Relaxed structures from a DFT study of a free-standing 0.65 nm diameter [10-10] nanowire of WC (P-6m2); 16 atoms per repeat

They can include metastable forms, forms that only their symmetry keeps from distorting, and reference structures, such as a clean host or a free molecule. Many lattices were held, and may come from another functional.

A wire (8 C and 8 W atoms), relaxed in PBEsol:
16
Lattice="5.0513 0 0 0 16.9 0 0 -8.45 14.6358" pbc="T F F"
W 2.406 2.852 5.276
C 0.861 4.225 5.344
W 2.406 5.598 5.276
C 3.476 1.632 6.354
C 3.476 6.818 6.354
C 3.331 4.225 6.507
W 0.019 2.788 6.649
W 0.019 5.662 6.649
W 2.545 2.788 7.987
W 2.545 5.662 7.987
C 0.805 4.225 8.129
C 0.951 1.632 8.282
C 0.951 6.818 8.282
C 3.386 4.225 9.292
W 4.932 2.852 9.36
W 4.932 5.598 9.36

A wire (8 C and 8 W atoms), relaxed in r2SCAN:
16
Lattice="5.0513 0 0 0 16.9 0 0 -8.45 14.6358" pbc="T F F"
W 2.398 2.835 5.28
C 0.846 4.225 5.315
W 2.397 5.615 5.28
C 3.498 1.613 6.318
C 3.498 6.837 6.318
C 3.317 4.225 6.488
W 0.021 2.779 6.639
W 0.021 5.672 6.639
W 2.547 2.778 7.997
W 2.547 5.671 7.997
C 0.791 4.225 8.147
C 0.972 1.613 8.318
C 0.972 6.837 8.318
C 3.372 4.225 9.32
W 4.923 2.835 9.356
W 4.923 5.615 9.356
